Relaxed point defects in Tl2Te2Ba (R-3m)

Each is one defect in a periodic cell, named by the atoms that it adds and removes. Nearby atoms may have rearranged, and its site needn't be the most stable one. Unless it was free, the lattice is the bulk crystal's, which may come from another functional.

Te in place of one Ba atom (Ba9Te21Tl20, charge -3, atomic moments summing to 0.6 μB), relaxed in r2SCAN:
50
Lattice="4.8847 5.6404 9.5941 12.2118 -4.2303 0 7.3271 7.0505 -9.5941" pbc="T T T"
Te 14.624 5.627 -7.564
Te 10.245 5.159 -7.108
Tl 9.48 8.346 -6.118
Tl 7.322 4.332 -5.995
Tl 17.033 4.203 -5.9
Tl 12.579 3.89 -5.718
Tl 5.073 2.963 -3.912
Tl 12.067 6.978 -3.914
Tl 9.725 2.828 -3.762
Tl 17.076 7.016 -3.804
Tl 7.258 7 -3.719
Tl 14.761 2.728 -3.617
Te 12.143 9.727 -2.29
Te 9.72 5.619 -2.054
Te 14.623 5.626 -2.081
Te 19.497 5.615 -2.121
Te 17.088 1.303 -1.952
Te 12.203 1.37 -2.041
Te 7.3 1.479 -1.998
Ba 19.571 8.487 -0.086
Ba 14.577 8.574 -0.077
Ba 4.663 0.006 -0.01
Ba 9.734 -0.045 0.002
Ba 12.19 4.213 -0.006
Ba 17.05 4.183 -0.044
Ba 9.79 8.552 -0.048
Ba 14.465 -0.394 0.062
Ba 7.299 4.228 0.075
Te 1.314 0.224 0.735
Te 17.078 6.976 1.935
Te 14.627 2.768 2.017
Te 7.305 7.097 2.037
Te 12.186 7.072 2.025
Te 4.905 2.831 2.148
Te 9.722 2.879 2.088
Te 21.844 7.043 2.078
Te 11.937 -0.942 2.432
Tl 17.084 1.444 3.719
Tl 14.661 5.603 3.658
Tl 19.508 5.659 3.726
Tl 7.294 1.393 3.763
Tl 9.713 5.702 3.774
Tl 12.141 1.689 3.921
Tl 14.635 -0.028 5.761
Tl 7.236 4.237 5.806
Tl 17.059 4.252 5.779
Tl 12.22 4.369 5.854
Te 7.537 7.227 6.986
Te 14.548 2.896 7.383
Te 9.719 2.841 7.453

Ba in place of one Te atom (Ba11Te19Tl20, charge +2, atomic moments summing to 0.6 μB), loosely relaxed in r2SCAN:
50
Lattice="4.8847 5.6404 9.5941 12.2118 -4.2303 0 7.3271 7.0505 -9.5941" pbc="T T T"
Te 14.657 5.623 -7.587
Te 9.793 5.64 -7.54
Tl 7.393 4.265 -5.905
Tl 12.23 4.265 -5.896
Tl 17.118 4.253 -5.923
Tl 9.754 8.482 -5.895
Tl 14.7 0.752 -5.662
Tl 9.77 2.851 -3.819
Tl 12.147 7.042 -3.804
Tl 17.131 6.996 -3.792
Tl 7.317 7.091 -3.809
Tl 5.124 2.935 -3.722
Tl 14.667 3.058 -3.663
Te 2.461 1.382 -2.199
Te 12.214 1.446 -2.181
Te 17.096 1.439 -2.114
Te 7.353 1.477 -2.092
Te 9.724 5.643 -2.144
Te 14.642 5.628 -2.097
Te 12.257 9.823 -2.121
Te 19.462 5.538 -2.015
Ba 4.892 -0.039 -0.1
Ba 14.617 -0.031 -0.11
Ba 12.14 4.211 -0.068
Ba 19.553 8.438 -0.072
Ba 9.877 8.455 -0.136
Ba 9.796 0.001 -0.048
Ba 7.318 4.227 -0.012
Ba 16.957 4.198 -0.038
Ba 14.711 8.465 -0.009
Te 12.224 -1.417 2.04
Te 4.837 2.743 1.975
Te 14.509 2.788 2.028
Te 12.287 7.05 1.991
Te 21.975 7.022 2.026
Te 9.76 2.758 2.05
Te 17.153 7.016 2.075
Tl 16.69 1.162 3.553
Tl 10.19 5.399 3.606
Tl 7.29 1.307 3.679
Tl 12.195 1.368 3.741
Tl 14.607 5.638 3.696
Ba 7.324 7.196 4.026
Tl 7.343 4.004 5.813
Tl 14.619 -0.02 5.88
Tl 12.268 4.239 5.885
Tl 16.902 4.341 5.873
Te 9.757 2.764 7.423
Te 14.721 2.807 7.491
Ba 4.941 5.637 9.556

Ba in place of one Te atom (Ba11Te19Tl20, charge +4), loosely relaxed in r2SCAN:
50
Lattice="4.8847 5.6404 9.5941 12.2118 -4.2303 0 7.3271 7.0505 -9.5941" pbc="T T T"
Te 14.669 5.659 -7.556
Te 9.772 5.654 -7.542
Tl 9.743 8.482 -5.954
Tl 17.123 4.234 -5.917
Tl 7.386 4.254 -5.897
Tl 12.232 4.255 -5.931
Tl 14.684 0.666 -5.663
Tl 9.813 2.877 -3.859
Tl 17.096 7.046 -3.863
Tl 12.085 7.061 -3.896
Tl 7.364 7.058 -3.849
Tl 5.098 2.973 -3.733
Tl 14.623 3.05 -3.699
Te 7.344 1.32 -2.252
Te 12.214 1.445 -2.167
Te 14.571 5.71 -2.197
Te 12.263 9.907 -2.235
Te 2.446 1.406 -2.148
Te 17.138 1.462 -2.133
Te 19.532 5.594 -2.07
Te 9.73 5.656 -2.106
Ba 7.33 4.037 -0.243
Ba 16.909 4.328 -0.199
Ba 9.959 8.533 -0.218
Ba 14.66 0.028 -0.068
Ba 0.02 -0.004 -0.004
Ba 4.9 -0.027 -0.038
Ba 9.783 0.021 -0.014
Ba 12.16 4.23 -0.038
Ba 14.669 8.495 -0.006
Ba 19.544 8.451 0.008
Te 12.219 -1.394 2.021
Te 14.696 2.825 2.045
Te 4.906 2.876 2.011
Te 12.182 7.05 2.045
Te 9.708 2.897 2.07
Te 17.132 6.99 2.065
Te 21.965 6.987 2.054
Tl 12.186 1.381 3.641
Tl 7.283 1.348 3.685
Tl 14.621 5.651 3.712
Tl 16.512 1.05 3.905
Tl 10.375 5.341 3.938
Ba 7.31 7.043 4.103
Tl 7.452 3.955 5.826
Tl 14.435 -0.122 5.9
Tl 12.365 4.019 5.891
Tl 16.903 4.401 5.893
Te 9.8 2.765 7.451
Te 14.666 2.793 7.475

Ba in place of one Te atom (Ba11Te19Tl20, charge +3, atomic moments summing to 0.2 μB), relaxed in r2SCAN:
50
Lattice="4.8847 5.6404 9.5941 12.2118 -4.2303 0 7.3271 7.0505 -9.5941" pbc="T T T"
Te 14.657 5.653 -7.562
Te 9.772 5.65 -7.549
Tl 7.378 4.269 -5.901
Tl 12.224 4.266 -5.903
Tl 17.119 4.251 -5.906
Tl 9.75 8.454 -5.912
Tl 14.689 0.675 -5.743
Tl 9.787 2.867 -3.835
Tl 12.145 7.042 -3.824
Tl 17.087 7.03 -3.828
Tl 7.347 7.071 -3.824
Tl 5.112 2.948 -3.718
Tl 14.643 3.015 -3.682
Te 2.45 1.401 -2.194
Te 7.357 1.395 -2.163
Te 12.205 1.432 -2.172
Te 12.226 9.868 -2.174
Te 17.121 1.449 -2.139
Te 19.524 5.62 -2.095
Te 9.743 5.651 -2.131
Te 14.636 5.656 -2.12
Ba 4.888 -0.019 -0.076
Ba 14.644 -0.009 -0.098
Ba 7.324 4.168 -0.132
Ba 12.171 4.221 -0.062
Ba 17.021 4.258 -0.096
Ba 9.854 8.488 -0.149
Ba 9.787 0.011 -0.021
Ba 14.659 8.482 -0.026
Ba 19.535 8.466 -0.027
Te 12.229 -1.409 2.034
Te 4.866 2.816 2.003
Te 14.636 2.798 2.032
Te 12.202 7.039 2.036
Te 21.985 7.047 2.028
Te 9.748 2.836 2.068
Te 17.116 7.041 2.057
Tl 7.279 1.34 3.691
Tl 12.192 1.359 3.693
Tl 14.622 5.648 3.704
Tl 16.579 1.076 3.764
Tl 10.322 5.319 3.834
Ba 7.342 7.088 4.012
Tl 7.371 3.99 5.832
Tl 14.512 -0.085 5.887
Tl 12.328 4.11 5.908
Tl 16.916 4.37 5.869
Te 9.777 2.778 7.435
Te 14.66 2.815 7.469
Ba 4.922 5.647 9.545

Ba in place of one Te atom (Ba11Te19Tl20, charge +1, atomic moments summing to 0.3 μB), relaxed in r2SCAN:
50
Lattice="4.8847 5.6404 9.5941 12.2118 -4.2303 0 7.3271 7.0505 -9.5941" pbc="T T T"
Te 14.651 5.614 -7.575
Te 9.799 5.677 -7.506
Tl 12.243 4.239 -5.861
Tl 17.116 4.229 -5.918
Tl 7.382 4.301 -5.912
Tl 9.761 8.467 -5.859
Tl 9.759 2.86 -3.801
Tl 12.2 7.029 -3.755
Tl 17.067 6.975 -3.758
Tl 7.309 7.099 -3.789
Tl 14.716 2.882 -3.7
Tl 5.132 2.951 -3.7
Te 2.486 1.402 -2.163
Te 12.18 1.412 -2.158
Te 17.156 1.415 -2.052
Te 7.368 1.462 -2.067
Te 9.715 5.667 -2.116
Te 12.198 9.86 -2.114
Te 19.461 5.557 -2.026
Te 14.647 5.696 -2.038
Ba 4.906 -0.043 -0.075
Ba 14.631 -0.007 -0.082
Ba 12.16 4.232 -0.094
Ba 19.548 8.452 -0.083
Ba 0.071 0.028 -0.044
Ba 9.801 -0.039 -0.026
Ba 7.34 4.198 0.018
Ba 17.004 4.239 0.04
Ba 9.796 8.488 -0.049
Ba 14.669 8.538 -0.042
Te 4.836 2.718 1.985
Te 9.802 2.712 2.03
Te 14.482 2.805 2.014
Te 12.289 7.067 1.994
Te 22.066 7.133 1.966
Te 17.058 7.151 2.009
Te 12.241 -1.409 2.056
Tl 16.675 1.172 3.484
Tl 10.175 5.372 3.524
Tl 19.57 6.199 3.547
Tl 7.297 1.304 3.679
Tl 14.618 5.666 3.678
Tl 12.186 1.338 3.766
Ba 7.329 7.103 4.062
Tl 7.324 3.988 5.839
Tl 14.64 -0.02 5.852
Tl 12.238 4.242 5.858
Tl 16.884 4.334 5.871
Te 9.78 2.792 7.427
Te 14.7 2.812 7.497

Tl in place of one Te atom (Ba10Te19Tl21, charge +3), relaxed in r2SCAN:
50
Lattice="4.8847 5.6404 9.5941 12.2118 -4.2303 0 7.3271 7.0505 -9.5941" pbc="T T T"
Te 9.779 5.656 -7.566
Te 14.666 5.658 -7.548
Tl 17.112 4.234 -5.905
Tl 7.389 4.264 -5.909
Tl 12.222 4.251 -5.918
Tl 9.75 8.466 -5.933
Tl 12.111 7.056 -3.868
Tl 9.802 2.862 -3.833
Tl 5.085 2.961 -3.782
Tl 7.335 7.068 -3.819
Tl 17.109 7.052 -3.837
Tl 14.635 2.961 -3.727
Te 7.348 1.341 -2.215
Te 2.459 1.405 -2.198
Te 12.215 1.427 -2.162
Te 14.604 5.687 -2.187
Te 12.232 9.891 -2.209
Te 17.118 1.457 -2.099
Te 9.722 5.662 -2.095
Te 19.52 5.603 -2.043
Ba 7.325 4.073 -0.179
Ba 9.909 8.521 -0.152
Ba 14.649 0.025 -0.059
Ba 12.178 4.238 -0.057
Ba 16.943 4.31 -0.146
Ba 4.91 -0.021 -0.043
Ba 9.785 -0.003 -0.028
Ba 14.671 8.486 -0.043
Ba 19.54 8.464 -0.001
Te 12.22 -1.411 2.023
Te 14.671 2.829 2.044
Te 4.892 2.855 2.017
Te 9.738 2.872 2.048
Te 21.979 7.019 2.044
Te 12.199 7.06 2.046
Te 17.102 7.024 2.053
Tl 7.301 1.371 3.682
Tl 12.189 1.389 3.651
Tl 14.619 5.656 3.698
Tl 19.546 6.123 3.836
Tl 16.656 1.156 3.86
Tl 10.234 5.404 3.877
Tl 7.339 7.037 4.299
Tl 7.411 4.019 5.802
Tl 16.931 4.352 5.825
Tl 14.478 -0.104 5.868
Tl 12.344 4.08 5.858
Te 9.812 2.795 7.442
Te 14.667 2.781 7.457
Ba 4.896 5.638 9.561

Tl in place of one Te atom (Ba10Te19Tl21, charge -3), relaxed in r2SCAN:
50
Lattice="4.8847 5.6404 9.5941 12.2118 -4.2303 0 7.3271 7.0505 -9.5941" pbc="T T T"
Ba 19.517 2.807 -9.568
Te 14.674 5.624 -7.509
Te 9.797 5.655 -7.481
Tl 7.354 4.242 -5.809
Tl 12.243 4.238 -5.777
Tl 17.091 4.248 -5.773
Tl 9.74 8.46 -5.747
Tl 14.683 2.265 -4.075
Tl 4.709 2.794 -3.867
Tl 9.799 2.808 -3.69
Tl 7.277 7.059 -3.653
Tl 12.249 7.062 -3.682
Tl 17.071 7.042 -3.649
Te 7.336 1.42 -2.079
Te 9.762 5.624 -2.057
Te 19.502 5.628 -2.086
Te 12.247 9.884 -2.061
Te 2.451 1.432 -1.975
Te 12.233 1.424 -2.028
Te 17.088 1.361 -2.043
Te 14.614 5.661 -2.047
Ba 4.923 -0.002 0.012
Ba 9.779 -0.033 -0.049
Ba 17.081 4.223 0.039
Ba 19.569 8.431 -0.034
Ba 9.758 8.485 0.03
Ba 14.671 8.47 0.001
Ba 14.679 0.045 0.09
Ba 7.321 4.214 0.076
Ba 12.201 4.261 0.052
Tl 7.35 7.057 1.907
Te 12.206 -1.415 2.099
Te 9.783 2.747 2.104
Te 12.255 7.105 2.112
Te 17.083 7.098 2.116
Te 22.006 7.074 2.143
Te 4.874 2.766 2.162
Te 14.59 2.862 2.154
Tl 17.421 1.621 3.56
Tl 19.492 5.273 3.602
Tl 9.471 5.798 3.609
Tl 7.369 1.393 3.79
Tl 14.661 5.661 3.797
Tl 12.212 1.37 3.876
Tl 15.153 0.299 5.511
Tl 11.788 4.472 5.526
Tl 7.237 4.427 5.738
Tl 17.156 4.116 5.808
Te 9.775 2.822 7.542
Te 14.698 2.801 7.526

Tl in place of one Te atom (Ba10Te19Tl21, charge +2, atomic moments summing to 0.4 μB), relaxed in r2SCAN:
50
Lattice="4.8847 5.6404 9.5941 12.2118 -4.2303 0 7.3271 7.0505 -9.5941" pbc="T T T"
Te 9.815 5.684 -7.593
Te 14.668 5.667 -7.584
Tl 7.422 4.304 -5.898
Tl 12.248 4.271 -5.918
Tl 17.127 4.259 -5.919
Tl 9.79 8.483 -5.937
Tl 9.822 2.874 -3.83
Tl 5.03 2.95 -3.831
Tl 17.112 7.008 -3.783
Tl 7.323 7.098 -3.778
Tl 12.126 7.058 -3.824
Tl 14.66 2.949 -3.728
Te 7.395 1.359 -2.219
Te 12.236 1.435 -2.18
Te 12.221 9.87 -2.159
Te 17.135 1.494 -2.066
Te 9.726 5.68 -2.075
Te 14.601 5.697 -2.138
Te 19.448 5.533 -1.921
Ba 7.322 4.079 -0.17
Ba 4.918 -0.007 -0.12
Ba 14.664 0.005 -0.091
Ba 9.892 8.512 -0.077
Ba 9.808 0.008 -0.042
Ba 12.168 4.24 -0.045
Ba 16.893 4.293 -0.049
Ba 14.694 8.496 -0.03
Ba 19.541 8.46 -0.004
Te 12.239 -1.405 2.013
Te 4.912 2.814 1.968
Te 14.608 2.817 2.047
Te 22.032 7.072 2.033
Te 9.73 2.877 2.062
Te 17.128 7.037 2.092
Te 12.235 7.08 2.055
Tl 7.301 1.359 3.678
Tl 12.172 1.391 3.671
Tl 14.628 5.654 3.709
Tl 19.658 6.054 3.844
Tl 16.563 1.082 3.938
Tl 10.213 5.511 3.901
Tl 7.159 6.923 4.005
Tl 7.369 4.035 5.765
Tl 12.339 4.086 5.848
Tl 16.947 4.317 5.782
Tl 14.41 -0.13 5.944
Te 7.361 7.06 7.255
Te 9.809 2.789 7.42
Te 14.675 2.782 7.486
Ba 4.94 5.668 9.518

Ba in place of one Tl atom (Ba20Te38Tl37, charge +1), relaxed in r2SCAN:
95
Lattice="4.8847 -11.2808 9.5941 -12.2118 -7.0505 9.5941 4.8847 -14.101 -9.5941" pbc="T T T"
Ba 4.868 -14.108 -9.546
Te 2.491 -15.48 -7.343
Tl 4.873 -17.3 -5.864
Tl 2.105 -12.5 -5.865
Ba 4.898 -14.091 -4.314
Tl 2.395 -18.394 -3.729
Tl -2.494 -18.342 -3.739
Tl -0.069 -14.134 -3.742
Tl 2.436 -9.802 -3.737
Te 2.476 -15.503 -2.185
Te -0.053 -19.754 -2.081
Te 4.89 -19.758 -2.079
Te -2.477 -15.528 -2.068
Te 0 -11.301 -2.118
Te 2.439 -7.024 -2.066
Ba 0.045 -16.887 -0.065
Ba -2.48 -21.175 0.023
Ba 7.341 -21.158 0.016
Ba 2.398 -21.139 -0.036
Ba -4.922 -16.925 0.022
Ba 4.905 -16.918 -0.014
Ba -2.442 -12.694 0.009
Ba 2.463 -12.688 -0.02
Ba -0.007 -8.506 -0.043
Te 4.816 -22.525 2.04
Te -2.374 -18.284 2.028
Te -0.008 -5.709 2.039
Te -0.021 -22.549 2.099
Te 2.454 -18.316 2.052
Te -4.902 -14.096 2.075
Te 0.022 -14.102 2.063
Te 4.895 -14.101 2.069
Te -2.439 -9.876 2.088
Te 2.446 -9.876 2.067
Te -7.333 -18.399 2.246
Te -4.957 -22.528 2.254
Tl 0.058 -19.724 3.737
Tl 4.879 -19.688 3.737
Tl -4.55 -19.542 3.73
Tl -2.429 -15.454 3.737
Tl 2.457 -15.508 3.735
Tl -4.893 -11.284 3.735
Tl 0.01 -11.286 3.737
Tl 2.465 -7.09 3.746
Tl -2.436 -23.99 3.788
Tl 2.388 -23.974 3.764
Tl -7.321 -15.476 3.772
Tl -2.47 -7.099 3.757
Tl 0.003 -16.911 5.846
Tl -4.864 -25.433 5.861
Tl -0.009 -25.396 5.862
Tl -2.364 -21.15 5.851
Tl 2.447 -21.136 5.851
Tl -4.864 -16.851 5.863
Tl 4.881 -16.899 5.867
Tl -7.333 -12.675 5.858
Tl -2.445 -12.669 5.856
Tl 2.449 -12.689 5.859
Tl -4.896 -8.484 5.864
Tl 0.004 -8.481 5.865
Te -4.891 -22.548 7.409
Te -7.329 -18.34 7.422
Te -2.446 -26.807 7.519
Te 0.018 -22.561 7.51
Te -2.44 -18.321 7.501
Te 2.436 -18.316 7.511
Te -4.883 -14.082 7.519
Te -0.004 -14.101 7.512
Te 4.879 -14.097 7.541
Te -7.336 -9.87 7.526
Te -2.439 -9.884 7.525
Te 2.442 -9.88 7.542
Ba -2.456 -23.949 9.568
Ba -4.88 -19.741 9.575
Ba -0.001 -19.731 9.604
Ba -7.325 -15.519 9.581
Ba -2.447 -15.514 9.615
Ba 2.422 -15.495 9.604
Ba -9.764 -11.26 9.615
Ba -4.883 -11.281 9.623
Ba 0.003 -11.307 9.61
Te -4.877 -25.379 11.667
Te -2.451 -21.15 11.672
Te -4.892 -16.928 11.679
Te 0.006 -16.918 11.702
Te -7.34 -12.695 11.683
Te -2.441 -12.687 11.708
Tl -4.884 -22.56 13.334
Tl -7.329 -18.34 13.329
Tl -2.448 -18.34 13.341
Tl -4.905 -14.104 13.339
Tl -0.03 -14.124 13.385
Tl -4.902 -19.74 15.454
Tl -7.335 -15.538 15.456
Te -4.915 -16.93 17.138

Te in place of one Tl atom (Ba19Te39Tl37, charge +1), relaxed in r2SCAN:
95
Lattice="4.8847 -11.2808 9.5941 -12.2118 -7.0505 9.5941 4.8847 -14.101 -9.5941" pbc="T T T"
Te 2.444 -15.506 -7.514
Tl 4.886 -16.828 -5.792
Tl 2.518 -12.737 -5.79
Tl 2.439 -18.523 -3.879
Tl -0.184 -14.002 -3.888
Tl 2.271 -9.772 -3.879
Tl -2.453 -18.343 -3.781
Te 4.88 -14.099 -2.602
Te 2.316 -15.575 -2.273
Te 0.004 -19.739 -2.114
Te 4.886 -19.73 -2.104
Te -2.456 -15.51 -2.12
Te 0.01 -11.281 -2.107
Te 2.449 -7.057 -2.103
Ba 2.454 -21.155 -0.02
Ba 7.313 -21.157 0.001
Ba -2.458 -21.144 -0.027
Ba -4.89 -16.93 -0.02
Ba -0.057 -16.934 0.002
Ba 4.898 -16.884 -0.019
Ba -2.438 -12.696 -0.036
Ba 2.472 -12.706 -0.009
Ba 0.001 -8.444 -0.011
Te 2.457 -18.284 1.997
Te 0.034 -14.082 2.027
Te -2.443 -9.889 2.048
Te 2.451 -9.902 2.034
Te -4.891 -22.554 2.065
Te 4.887 -22.559 2.112
Te -0.018 -22.529 2.054
Te -7.328 -18.329 2.073
Te -2.457 -18.334 2.101
Te -4.858 -14.105 2.081
Te 4.887 -14.097 2.091
Te 0.001 -5.626 2.106
Tl -2.47 -23.933 3.74
Tl 2.37 -23.922 3.685
Tl 0.067 -19.682 3.67
Tl 4.822 -19.699 3.672
Tl -7.327 -15.524 3.736
Tl -2.36 -15.478 3.689
Tl 2.441 -15.5 3.733
Tl -4.878 -11.279 3.732
Tl 0.007 -11.278 3.721
Tl -2.437 -7.12 3.688
Tl 2.431 -7.117 3.677
Tl -4.973 -19.788 3.809
Tl -4.889 -25.571 5.721
Tl -2.27 -21.038 5.716
Tl -4.716 -16.826 5.721
Tl -0.024 -25.379 5.814
Tl 2.447 -21.143 5.831
Tl 0.003 -16.908 5.845
Tl 4.883 -16.914 5.833
Tl -7.327 -12.689 5.829
Tl -2.429 -12.689 5.836
Tl 2.445 -12.684 5.834
Tl -4.887 -8.468 5.828
Tl 0.002 -8.46 5.834
Te -4.753 -22.609 7.318
Te -7.324 -18.199 7.321
Te -2.463 -26.784 7.497
Te -0.015 -22.56 7.483
Te -2.452 -18.326 7.497
Te 2.439 -18.325 7.49
Te -4.885 -14.11 7.488
Te 0.004 -14.095 7.498
Te 4.879 -14.102 7.489
Te -7.337 -9.876 7.49
Te -2.441 -9.873 7.485
Te 2.435 -9.87 7.491
Ba -2.406 -23.996 9.627
Ba -4.901 -19.747 9.597
Ba -0.004 -19.736 9.577
Ba -7.321 -15.465 9.621
Ba -2.436 -15.502 9.592
Ba 2.447 -15.51 9.596
Ba -9.784 -11.278 9.586
Ba -4.888 -11.271 9.576
Ba -0.002 -11.269 9.598
Ba 4.881 -11.275 9.574
Te -2.454 -21.15 11.648
Te -4.889 -16.933 11.649
Te -4.904 -25.366 11.652
Te 0.005 -16.923 11.675
Te -7.334 -12.672 11.683
Te -2.455 -12.674 11.675
Tl -4.872 -22.563 13.334
Tl -7.315 -18.319 13.336
Tl -2.44 -18.337 13.318
Tl -4.883 -14.098 13.325
Tl 0.004 -14.092 13.335
Tl -4.889 -19.747 15.422
Tl -7.342 -15.506 15.423
Te -4.893 -16.921 17.072

Tl in place of one Ba atom (Ba18Te38Tl39, charge -1), relaxed in r2SCAN:
95
Lattice="4.8847 -11.2808 9.5941 -12.2118 -7.0505 9.5941 4.8847 -14.101 -9.5941" pbc="T T T"
Te 2.429 -15.513 -7.491
Tl 4.885 -16.879 -5.876
Tl 2.472 -12.704 -5.874
Tl -2.446 -18.332 -3.75
Tl 2.455 -18.332 -3.75
Tl -0.003 -14.102 -3.753
Tl 4.88 -14.097 -3.753
Tl 2.445 -9.876 -3.755
Te 0.006 -19.755 -2.082
Te 4.895 -19.748 -2.079
Te -2.449 -15.511 -2.074
Te 2.444 -15.511 -2.086
Te -0.004 -11.276 -2.084
Te 2.44 -7.045 -2.079
Ba 2.446 -21.16 -0.004
Ba 7.355 -21.204 0.001
Ba -2.494 -21.149 -0.006
Ba -4.912 -16.969 -0.01
Ba -0.007 -16.932 -0.009
Ba 4.889 -16.936 -0.001
Ba -2.447 -12.698 -0.001
Ba 2.438 -12.691 -0.002
Ba -0.001 -8.446 0.002
Te -4.863 -22.57 2.11
Te -0.005 -22.55 2.075
Te 4.888 -22.562 2.089
Te -7.322 -18.305 2.116
Te -2.445 -18.33 2.09
Te 2.442 -18.329 2.086
Te -4.878 -14.111 2.079
Te 0.005 -14.103 2.085
Te 4.887 -14.1 2.08
Te -2.436 -9.872 2.089
Te 2.446 -9.868 2.086
Te 0.007 -5.632 2.095
Tl -2.465 -23.961 3.733
Tl 2.433 -23.967 3.733
Tl -4.916 -19.764 3.716
Tl -0.002 -19.744 3.735
Tl 4.891 -19.726 3.749
Tl -7.325 -15.538 3.732
Tl -2.442 -15.511 3.74
Tl -4.883 -11.29 3.741
Tl 2.453 -15.496 3.76
Tl 0.019 -11.282 3.762
Tl 2.455 -7.054 3.758
Tl -2.429 -7.05 3.751
Tl -4.9 -25.377 5.834
Tl -0.012 -25.383 5.845
Tl -2.459 -21.15 5.833
Tl -4.893 -16.938 5.832
Tl -7.335 -12.707 5.843
Tl 2.44 -21.144 5.853
Tl 0 -16.924 5.852
Tl 4.884 -16.896 5.864
Tl -2.44 -12.69 5.856
Tl 2.475 -12.671 5.879
Tl -4.878 -8.465 5.855
Tl 0.024 -8.469 5.859
Te -2.451 -26.799 7.498
Te -4.889 -22.564 7.505
Te -0.006 -22.561 7.507
Te -7.329 -18.331 7.513
Te -2.446 -18.331 7.509
Te 2.436 -18.323 7.514
Te -4.885 -14.104 7.505
Te 0.002 -14.104 7.502
Te 4.88 -14.128 7.482
Te -7.332 -9.87 7.503
Te -2.438 -9.881 7.512
Te 2.42 -9.862 7.478
Ba -2.443 -23.987 9.591
Ba -4.88 -19.742 9.595
Ba 0.005 -19.735 9.597
Ba -7.33 -15.496 9.593
Ba -2.436 -15.501 9.602
Ba 2.467 -15.464 9.602
Ba -4.887 -11.272 9.594
Ba 0.053 -11.281 9.594
Tl 4.887 -11.284 9.586
Ba -9.797 -11.233 9.592
Te -4.883 -25.389 11.672
Te -2.44 -21.157 11.678
Te -4.888 -16.92 11.679
Te 0.005 -16.922 11.67
Te -7.335 -12.685 11.673
Te -2.445 -12.676 11.67
Tl -4.888 -22.558 13.348
Tl -7.324 -18.331 13.347
Tl -2.444 -18.33 13.347
Tl -4.892 -14.1 13.343
Tl 0.009 -14.096 13.338
Tl -4.917 -19.73 15.467
Tl -7.331 -15.546 15.465
Te -4.87 -16.916 17.076
